Relaxed surfaces of Y2CaNaMn2Zr2O12 (Cc)

Miller indices refer to the conventional cell with roughly a = 10.8 Å, b = 11.4 Å, c = 9.4 Å, beta = 124.6°. A slab's termination, or an adsorbate's site, needn't be the most stable one. Unless it was free, the lattice is the bulk crystal's, which may come from another functional.

A (11-1) slab (4 Ca, 8 Mn, 4 Na, 48 O, 8 Y and 8 Zr atoms, net moment 28 μB), relaxed in r2SCAN with the first 32 atoms held:
80
Lattice="7.7887 0 0 3.7384 8.6816 0 0 0 29.4976" pbc="T T F"
O 10.422 6.878 12.156
O 4.771 8.564 12.306
O 8.324 2.636 12.352
Zr 4.625 6.498 12.498
Zr 8.422 6.484 12.562
O 5.039 1.741 12.724
O 4.255 4.546 13.017
Y 6.693 0.317 13.284
O 6.515 6.38 13.306
Ca 3.056 0.438 13.391
O 9.122 4.898 13.646
O 2.748 2.563 14.21
O 8.803 7.786 14.216
Mn 4.589 3.057 14.304
Zr 8.37 3.093 14.356
O 6.41 3.648 14.529
O 4.161 7.1 14.599
O 7.973 1.154 14.898
O 4.764 1.416 15.517
Y 5.984 5.791 15.462
Ca 10.251 5.839 15.496
O 6.42 8.414 15.613
O 4.144 4.249 15.961
Mn 8.32 8.251 16.026
Mn 4.387 8.29 16.075
O 8.956 3.537 16.279
O 8.019 6.315 16.364
Y 2.849 1.995 16.544
O 10.154 8.038 16.607
Na 6.516 2.014 16.771
O 4.724 6.579 17.149
O 1.035 0.817 17.525
O 4.545 3.565 7.822
Ca 2.838 2.346 8.647
O 8.664 6.452 8.647
Y 6.202 2.456 8.695
O 6.611 4.806 8.812
O 4.501 0.836 9.081
O 1.572 0.197 9.166
Mn 4.671 4.774 9.224
Mn 8.497 4.795 9.233
O 8.384 2.825 9.273
Y 6.898 7.403 9.517
O 2.737 4.584 9.631
Na 10.466 7.22 9.795
O 5.056 3.071 10.401
O 5.043 6.197 10.506
O 6.587 0.889 10.689
Zr 0.834 1.197 10.735
Mn 4.691 1.307 10.901
O 8.272 5.163 11.049
O 2.845 1.845 11.071
O 7.862 8.15 11.395
Y 2.47 3.906 11.84
Na 6.395 3.86 11.976
O 6.211 4.403 17.686
O 4.218 0.143 17.845
Zr 8.25 4.747 17.764
Mn 4.275 4.776 17.807
O 2.469 5.399 17.959
O 3.767 3.011 18.332
Na 6.168 7.402 18.673
Y 9.778 7.521 18.788
O 8.423 3.342 19.203
O 6.369 1.676 19.315
O 7.968 6.092 19.332
Zr 0.593 1.279 19.384
O 4.572 5.206 19.63
Zr 4.316 1.418 19.806
O 3.925 8.037 19.877
Y 6.328 3.927 20.242
O 2.323 1.456 20.319
Ca 2.509 3.909 20.511
O 8.569 8.329 20.61
Mn 4.25 6.541 20.934
O 4.628 2.883 21.081
O 10.258 6.159 21.159
Zr 8.073 6.418 21.318
O 6.035 6.537 21.396
O 8.013 4.484 21.607

A (010) slab (4 Ca, 8 Mn, 4 Na, 48 O, 8 Y and 8 Zr atoms, net moment 28 μB), relaxed in r2SCAN:
80
Lattice="9.4277 0 0 -3.3001 8.8575 0 0 0 26.0582" pbc="T T F"
O 3.705 5.038 7.807
O 0.145 7.423 7.926
O 0.731 0.701 7.995
O 6.44 3.385 8.166
O 3.308 1.534 8.545
Ca 1.374 5.474 8.536
O 6.626 6.12 8.455
Na 7.933 1.381 8.608
Zr 4.644 6.481 8.739
Mn 1.413 2.115 8.824
O -0.182 3.249 8.843
Zr 1.236 8.755 8.797
Mn 7.6 4.486 8.934
O 2.823 7.437 8.89
Y 4.427 3.352 8.993
Y -1.743 7.883 9.174
O 2.13 3.714 9.897
O 5.964 0.995 9.999
O -0.406 5.607 10.077
O 5.268 8.095 10.151
O 4.369 5.449 10.403
O 0.456 8.161 10.537
O 1.121 1.084 10.604
O 7.133 3.783 10.739
Y -0.028 3.419 11.107
O 4.317 2.844 11.318
Y 3.182 7.884 11.283
O -1.896 7.406 11.443
Zr 6.256 2.248 11.608
Mn -0.124 6.651 11.639
Zr 3.051 4.454 11.708
O 1.764 6.1 11.668
Mn -3.238 8.824 11.689
O 8.246 1.453 11.842
Na 6.155 5.683 11.904
Ca 3.027 0.94 11.958
O 1.705 3.221 12.599
O -0.625 5.155 12.693
O 5.652 0.517 12.768
O 4.864 7.735 12.799
O 0.938 0.517 13.29
O 0.151 7.735 13.26
O 4.089 5.155 13.365
O 6.419 3.221 13.459
Ca 7.741 0.94 14.1
O 3.532 1.453 14.216
Na 1.441 5.683 14.154
Zr 7.765 4.454 14.35
O 6.478 6.1 14.39
Mn 4.589 6.651 14.419
Mn 1.476 8.824 14.369
Zr 1.542 2.248 14.451
O 2.818 7.406 14.615
O -0.397 2.844 14.74
Y -1.532 7.884 14.775
Y 4.686 3.419 14.951
O 2.419 3.783 15.319
O 5.835 1.084 15.454
O 5.17 8.161 15.521
O -0.344 5.449 15.655
O 0.554 8.095 15.907
O 4.308 5.607 15.982
O 1.25 0.995 16.059
O 6.844 3.714 16.162
Y 2.971 7.883 16.885
Y -0.286 3.352 17.065
Mn 2.886 4.486 17.124
Mn 6.126 2.115 17.234
O 4.531 3.249 17.215
O -1.89 7.437 17.168
Zr -0.069 6.481 17.319
Zr 5.949 8.755 17.261
Na 3.22 1.381 17.45
O 8.022 1.534 17.514
Ca 6.088 5.474 17.523
O 1.912 6.12 17.604
O 1.726 3.385 17.892
O 5.445 0.701 18.064
O 4.859 7.423 18.133
O -1.009 5.038 18.251

A (001) slab (4 Ca, 8 Mn, 4 Na, 48 O, 8 Y and 8 Zr atoms, net moment 28 μB), relaxed in r2SCAN with the first 28 atoms held:
80
Lattice="7.7887 0 0 -0.3418 7.7812 0 0 0 29.3778" pbc="T T F"
Zr 2.83 0.933 11.959
Zr 6.821 0.882 12
Mn 2.728 4.821 11.978
Mn 6.583 4.883 11.991
O 0.827 4.527 12.31
O 3.211 2.996 12.378
O 6.969 6.722 12.418
O 4.83 0.748 12.494
Na 4.662 6.587 13.827
O 6.967 1.64 13.932
Y 4.839 2.71 13.879
Ca 1.201 2.86 13.94
O 6.118 4.528 13.901
O 2.909 5.198 13.857
Y 0.995 6.376 13.912
O 2.288 0.674 13.975
O 3.185 2.85 15.403
O 7.102 6.833 15.408
O 4.728 0.688 15.532
O 0.894 4.547 15.469
Zr 6.743 0.93 15.836
Mn 2.843 0.999 15.855
Mn 2.735 4.853 15.868
Zr 6.516 4.916 15.877
O 2.29 6.869 16.186
O 0.998 1.402 16.254
O 4.555 5.32 16.295
O 6.47 2.92 16.37
O 2.92 2.888 7.26
O 4.961 0.814 7.861
O 0.592 4.673 7.984
Zr 2.57 4.692 8.038
Zr 2.87 1.075 8.065
O 6.47 6.806 8.138
Mn 6.551 4.878 8.161
O 2.633 6.764 8.222
Mn 6.728 1.008 8.27
O 4.663 4.889 8.408
O 0.833 1.229 8.507
O 6.522 2.909 8.556
Y 4.606 6.804 9.499
Na 0.562 6.803 9.682
O 3.38 1.227 9.982
Y 0.423 3.187 10.046
O 2.456 4.229 10.008
O 6.397 0.691 10.056
Ca 4.718 3.208 10.077
O 6.908 5.072 10.209
O 4.616 5.254 11.502
O 0.921 1.582 11.598
O 6.344 3.031 11.673
O 2.256 6.678 11.728
O 3.232 1.213 17.744
Na 4.491 3.086 17.653
Ca 0.599 7.089 17.729
Y 0.631 3.025 17.758
O 2.343 4.437 17.815
Y 4.15 7.105 17.755
O 6.568 0.327 17.86
O 7.216 5.048 17.854
O 4.651 5.539 19.323
O 0.85 1.331 19.383
O 2.221 6.95 19.359
O 6.386 2.751 19.465
Mn 2.916 1.108 19.625
Mn 6.801 0.858 19.724
Zr 2.767 4.83 19.804
Zr 6.585 4.809 19.822
O 4.925 0.565 19.905
O 3.359 2.929 19.989
O 6.965 6.847 20.225
O 0.768 4.572 20.328
Y 1.161 7.01 21.305
Y 5.001 2.407 21.368
Na 0.908 2.552 21.434
Ca 4.805 6.695 21.493
O 2.799 0.948 21.591
O 6.795 1.15 21.632
O 5.706 4.445 21.649
O 2.814 5.692 21.706

A (221) slab (8 Ca, 16 Mn, 8 Na, 96 O, 16 Y and 16 Zr atoms, net moment 56 μB), relaxed in r2SCAN with the first 64 atoms held:
160
Lattice="7.7887 0 0 0.7135 21.9469 0 0 0 26.0145" pbc="T T F"
O 3.09 0.637 11.163
O 3.216 11.633 11.23
Na 7.571 19.98 11.443
Y 3.904 20.189 11.354
Y 3.326 9.034 11.489
O 3.049 5.578 11.615
Mn 1.215 6.197 11.636
Ca 7.478 8.971 11.638
Zr 5.23 11.676 11.617
Zr 1.6 17.22 11.617
Zr 5.397 17.155 11.624
Zr 0.923 0.664 11.712
Mn 4.931 0.702 11.662
Y 2.836 3.337 11.7
Na 6.718 3.304 11.658
Mn 5.071 6.162 11.688
O 7.104 6.639 11.662
Mn 1.33 11.641 11.679
O 3.49 16.415 11.757
Y 2.959 14.184 11.872
Ca 7.226 14.167 11.928
O 7.398 17.664 11.871
O 7.275 11.638 12.246
O 6.752 0.673 12.294
O 4.597 2.391 12.674
O 0.822 4.645 12.729
O 1.672 10.012 12.667
O 4.994 13.491 12.652
O 2.222 20.923 12.735
O 4.606 7.763 12.789
O 1.136 15.412 12.846
O 4.855 18.763 12.867
O 1.699 12.828 13.148
O 1.675 1.903 13.205
O 1.397 7.257 13.231
O 5.457 5.162 13.29
O 5.2 21.448 13.312
O 4.957 10.645 13.401
O 5.778 15.991 13.378
O 1.746 18.048 13.52
O 7.17 8.858 13.912
O 7.296 19.853 13.979
Y 7.271 6.463 14.102
Na 3.149 6.253 14.192
Y 7.406 17.255 14.238
Zr 0.975 3.428 14.373
Zr 4.967 3.493 14.365
Mn 1.223 8.922 14.411
Na 3.01 11.524 14.407
Y 6.917 11.557 14.448
O 7.129 13.798 14.364
Mn 1.362 14.382 14.437
Mn 5.296 14.417 14.385
O 3.395 14.86 14.411
Ca 3.769 17.191 14.387
Zr 1.522 19.896 14.365
Mn 5.411 19.861 14.428
O 6.857 2.689 14.506
Zr 5.004 8.884 14.461
Y 6.326 0.457 14.621
O 2.976 3.937 14.62
Ca 2.804 0.44 14.677
O 3.043 8.894 15.043
O 3.566 19.858 14.994
O 2.051 7.218 7.75
O 5.613 16.407 7.917
O 5.844 21.607 7.929
O 1.125 1.467 7.996
O 6.103 10.678 7.98
O 1.683 12.847 7.975
O 5.023 4.981 8.1
O 1.59 18.275 8.057
O 7.446 14.345 8.435
Na 3.665 17.56 8.454
O 6.847 3.186 8.586
Ca 3.157 0.603 8.782
Y 6.825 0.66 8.787
O 7.15 8.08 8.765
Zr 1.426 8.618 8.777
Y 7.63 12.087 8.843
Y 7.429 17.297 8.823
Zr 1.052 3.211 8.881
Zr 5.374 9.163 8.874
Na 3.435 11.904 8.886
Mn 1.551 14.393 8.918
Zr 5.457 14.724 8.911
Mn 5.6 20.062 8.921
O 3.339 9.458 9.038
O 7.442 19.568 8.952
Mn 1.614 19.753 9.018
O 3.647 20.303 8.999
Mn 5.047 3.448 9.068
Ca 3.175 5.864 9.155
O 3.126 3.357 9.322
Y 6.669 5.942 9.264
O 3.448 14.431 9.404
O 0.916 5.181 9.774
O 1.202 16.078 9.922
O 5.784 12.783 9.978
O 5.277 18.454 10.03
O 1.274 21.517 10.001
O 5.327 1.743 10.083
O 4.836 7.214 10.093
O 0.831 10.497 10.126
O 6.128 15.647 10.494
O 1.678 7.764 10.593
O 1.103 13.194 10.65
O 5.862 21.148 10.644
O 0.892 2.463 10.697
O 5.376 4.677 10.65
O 2.086 18.929 10.734
O 5.48 9.811 10.753
O 1.299 21.744 15.24
O 5.687 18.198 15.349
O 5.541 7.131 15.415
O 0.925 10.657 15.383
O 4.949 12.815 15.37
O 4.498 1.69 15.479
O 0.27 4.982 15.498
O 0.964 15.978 15.471
O 5.792 20.989 15.878
O 0.83 7.742 16.025
O 5.759 10.123 15.952
O 1.722 13.348 16.005
O 5.426 15.504 15.967
O 1.308 2.316 16.229
O 1.351 18.915 16.244
O 5.09 4.341 16.374
Y 3.4 14.716 16.83
O 3.459 17.169 16.789
O 2.905 0.177 17.047
O 6.584 1.026 17.025
Y 2.946 3.619 17.043
O 2.936 6.125 17.019
Mn 5.344 17.433 16.972
Mn 0.872 0.556 17.085
Mn 4.684 0.878 17.067
Ca 7.09 3.377 17.149
Mn 0.973 6.021 17.136
Zr 1.242 11.538 17.126
Zr 5.062 11.889 17.135
Na 7.237 14.475 17.069
Zr 5.073 6.317 17.154
O 3.252 10.91 17.199
Zr 1.246 16.995 17.17
Y 3.273 19.908 17.193
Y 2.723 8.692 17.255
Ca 6.964 8.74 17.367
O 7.108 12.131 17.35
Na 7.265 19.956 17.428
O 7.068 17.173 17.484
O 6.969 6.326 17.782
O 5.077 18.849 17.949
O 1.174 4.447 18.029
O 4.705 8.107 17.96
O 1.51 21.016 18.04
O 4.326 2.191 18.108
O 1.009 9.794 18.11
O 4.47 13.427 18.117
O 1.764 15.436 18.132

A (22-3) slab (8 Ca, 16 Mn, 8 Na, 96 O, 16 Y and 16 Zr atoms, net moment 56 μB), relaxed in r2SCAN with the first 63 atoms held:
160
Lattice="7.7887 0 0 -0.6537 21.9911 0 0 0 25.9314" pbc="T T F"
O 6.42 10.313 11.149
O 6.03 21.517 11.097
Y 6.587 12.754 11.317
Y 6.693 1.894 11.498
Na 2.466 12.844 11.526
Zr 0.233 21.264 11.542
Ca 3.056 2.044 11.561
Mn 4.589 4.816 11.6
Zr 0.582 4.867 11.637
O 6.41 5.449 11.626
Mn 0.532 10.288 11.591
Mn 4.387 10.341 11.626
O 2.19 15.381 11.644
Mn 0.305 15.829 11.634
Zr 4.205 15.767 11.599
O 6.249 16.396 11.635
Zr 4.03 21.272 11.607
O 2.748 4.318 11.666
Na 1.984 18.557 11.741
Y 5.891 18.599 11.708
Y 5.984 7.776 11.834
Ca 2.463 7.833 11.851
O 2.366 10.27 12.21
O 2.123 21.408 12.346
O 0.231 8.559 12.524
O 4.773 11.946 12.62
O 3.932 17.555 12.624
O -0.25 14.272 12.738
O -0.137 19.577 12.651
O 5.065 1.039 12.765
O 0.184 3.199 12.765
O 4.144 6.471 12.795
O 0.138 11.386 13.139
O 4.73 20.11 13.137
O 4.724 9.057 13.185
O 0.423 0.509 13.345
O 4.764 3.643 13.269
O 1.167 5.896 13.322
O 0.647 16.823 13.259
O 4.429 14.927 13.45
O 2.292 13.281 13.841
O 2.682 2.076 13.892
Y 2.849 4.517 14.06
Y 2.301 15.649 14.241
Mn 4.582 2.051 14.335
Na 6.516 4.607 14.269
Zr 0.467 7.53 14.342
Zr 4.283 13.027 14.285
Ca 6.452 15.798 14.304
Mn 0.197 18.571 14.343
Mn 0.649 2.104 14.369
O 6.241 7.144 14.387
Mn 4.355 7.592 14.378
O 2.511 8.159 14.378
Zr 0.292 13.035 14.35
O 6.144 18.072 14.409
Zr 3.978 18.621 14.38
O 2.018 19.203 14.369
Na 6.035 10.32 14.484
Y 2.153 10.362 14.451
Y 1.592 21.53 14.577
Ca 5.859 21.587 14.594
O 6.416 2.033 14.953
O 1.213 5.684 7.849
O 4.831 14.804 7.778
O 1.325 0.228 7.879
O 0.919 11.478 7.912
O 4.686 3.694 8.006
O 0.28 16.941 7.992
O 4.269 20.06 7.984
O 2.554 8.205 8.14
O 4.673 9.805 8.071
O 2.277 18.565 8.559
Y 2.317 20.949 8.578
Na 6.156 21.13 8.65
O 6.594 7.748 8.743
Zr 4.528 7.963 8.727
Zr 0.832 7.34 8.767
Ca 6.792 10.353 8.803
Zr 4.474 13.296 8.799
O 2.371 13.665 8.783
Zr 0.81 1.843 8.853
Na 6.387 4.816 8.938
Y 2.499 10.398 8.904
Mn 0.584 13.002 8.883
O 6.531 1.722 8.982
Mn 4.677 2.26 8.968
O 2.764 2.493 9.019
O 6.453 12.583 8.973
Ca 6.21 16.075 8.996
Mn 0.336 18.441 8.993
Mn 4.134 18.64 9.015
Y 2.711 4.694 9.082
Y 1.942 15.957 9.068
O 6.123 18.496 9.381
O 4.314 6.075 9.764
O 3.971 16.824 9.754
O 4.116 0.399 9.915
O 0.511 3.766 9.907
O 0.654 20.163 9.896
O 0.949 9.244 10.016
O 0.119 14.672 9.959
O 3.934 11.481 10.161
O 1.331 6.422 10.452
O 0.713 17.234 10.533
O 4.969 3.139 10.622
O 4.243 8.714 10.6
O 0.739 11.826 10.582
O 4.889 14.147 10.561
O 3.895 19.499 10.588
O 1.01 1.158 10.699
O 6.176 13.195 15.077
O 3.917 11.31 15.24
O 4.287 0.306 15.284
O 1.011 3.74 15.288
O 0.658 14.802 15.338
O 3.795 6.026 15.447
O 0.208 9.306 15.396
O 3.665 16.906 15.441
O -0.231 20.216 15.392
O 1.006 0.927 15.844
O 4.216 3.2 15.867
O 0.982 11.883 15.917
O 4.673 8.632 15.992
O 0.349 17.499 16.052
O 4.503 19.688 16.084
O 0.635 6.584 16.213
O 3.907 14.281 16.152
O 6.029 15.892 16.799
Y 6.143 18.322 16.863
O 6.34 4.885 17.019
Y 6.304 7.398 16.961
Ca 2.67 7.705 17.05
Mn 0.227 15.753 17.028
Mn 3.939 16.087 17.012
O 1.826 20.971 17.035
Mn -0.103 21.139 17.015
O 5.939 21.837 17.034
Y 6.267 2.054 17.133
Zr 0.634 4.556 17.064
Zr 4.266 4.958 17.096
Mn 4.254 10.624 17.126
O 6.188 11.066 17.141
Zr 3.784 21.453 17.096
Zr 0.301 10.243 17.166
Y 5.798 13.367 17.241
O 2.416 9.959 17.253
Ca 2.144 13.402 17.306
Na 2.392 2.017 17.444
Na 1.997 18.456 17.371
O 2.21 15.808 17.515
O 2.446 4.74 17.873
O -0.016 14.159 17.915
O 4.28 17.513 17.936
O 0.222 2.894 18
O 4.526 6.695 18.001
O 4.006 12.185 18.015
O -0.448 19.75 18.016
O 4.478 1.151 18.059
O -0.176 8.622 18.112

A (111) slab (6 Ca, 12 Mn, 6 Na, 72 O, 12 Y and 12 Zr atoms, net moment 42 μB), relaxed in r2SCAN with the first 53 atoms held:
120
Lattice="7.7887 0 0 -3.3667 13.9992 0 0 0 29.1776" pbc="T T F"
O 1.698 7.959 11.959
O 0.775 10.778 12.003
Y 2.836 3.402 12.139
Na 6.718 3.378 12.091
O 6.752 0.673 12.198
O -1.858 12.922 12.298
O 3.049 5.616 12.496
O -2.335 9.949 12.503
Mn 1.215 6.219 12.638
Mn 5.071 6.174 12.682
O -0.685 6.647 12.751
O 4.597 2.282 12.909
O 1.12 13.323 12.966
Y 3.326 9.03 13.051
Ca -0.311 8.938 13.185
O 1.675 1.7 13.334
O 3.216 11.628 13.308
O 0.822 4.483 13.405
Mn 1.33 11.548 13.749
Zr -2.558 11.595 13.695
O 5.457 4.879 14.057
O 4.606 7.528 14.076
O -0.514 11.434 14.304
Y 6.326 0.004 14.438
O 1.397 6.945 14.411
O 1.672 9.757 14.398
Ca -0.562 13.976 14.49
O 6.857 2.215 14.764
Zr 0.975 2.966 14.778
Zr 4.967 3.032 14.783
O 2.976 3.416 15.12
Y -0.518 5.995 15.109
O -2.794 13.171 15.066
Na 3.149 5.772 15.155
O 4.957 10.234 15.242
O -0.619 8.38 15.392
O 1.699 12.423 15.422
O 4.503 1.018 15.634
Mn 1.223 8.346 15.894
Zr 5.004 8.299 15.936
O 1.356 1.48 16.269
O 0.433 4.299 16.312
Y -0.872 10.922 16.448
Na 3.01 10.898 16.401
O 3.043 8.194 16.508
O 5.589 6.443 16.607
O 5.112 3.47 16.812
O -0.659 13.136 16.805
Mn -2.493 13.739 16.947
Mn 1.362 13.695 16.992
O 6.762 0.168 17.06
O 0.888 9.803 17.218
O 0.778 6.844 17.276
O 4.962 0.527 7.66
O 0.958 2.321 8.159
O 3.595 12.845 8.18
Mn 1.542 12.806 8.336
Mn -2.374 12.683 8.627
O -0.522 13.083 8.563
Y 6.76 1.143 8.692
Ca 3.095 1.341 8.768
O 4.914 5.811 8.973
O 1.933 7.955 8.983
O -0.919 4.243 9.184
O 1.253 11.177 9.258
Zr 1.016 3.83 9.391
Mn 5.023 4.123 9.573
O 0.678 0.179 9.774
O 3.11 3.869 9.783
O -2.062 11.267 9.823
Zr 1.38 9.321 10.127
O 5.387 2.206 10.191
Ca 3.083 6.478 10.177
O -0.661 8.627 10.247
Y -1.071 6.401 10.265
O 1.81 13.623 10.253
Zr 5.308 9.492 10.581
O 0.955 5.569 10.783
O 3.331 9.753 10.829
Y -0.074 12.433 10.85
Na 3.276 12.06 10.874
O 0.887 2.743 11.019
O 3.106 0.939 11.084
O 4.857 7.505 11.337
O 5.36 4.922 11.388
Mn 4.925 0.903 11.541
Zr 0.91 0.761 11.667
Y 2.984 2.564 17.338
Ca 7.079 2.434 17.428
O -2.04 9.252 17.646
O 4.899 11.98 17.592
O 2.903 5.013 17.678
Mn 1.013 5.06 17.998
Zr 4.919 5.174 18.151
O 4.436 1.109 18.289
O 1.701 12.389 18.314
O -0.832 5.019 18.451
O 1.193 3.29 18.63
O 1.052 0.384 18.739
Ca -0.872 7.581 18.66
Y 2.569 7.524 18.76
O 3.204 9.721 19.064
Zr 1.205 10.393 19.092
Zr 5.041 10.71 19.136
O 4.629 6.816 19.237
O -0.713 11.011 19.363
Y 3.401 13.498 19.377
Na -0.411 13.301 19.554
O 1.239 5.732 19.706
O 0.855 8.577 19.745
O 6.895 1.972 19.757
O 4.973 3.936 19.996
Mn 1.025 1.844 20.092
Zr 4.766 1.755 20.172
O 2.826 1.807 20.392
Y -0.559 4.23 20.432
O 4.398 11.98 20.428
Na 2.699 4.229 20.721
O 5.212 0.032 20.837
O 0.813 3.055 21.445
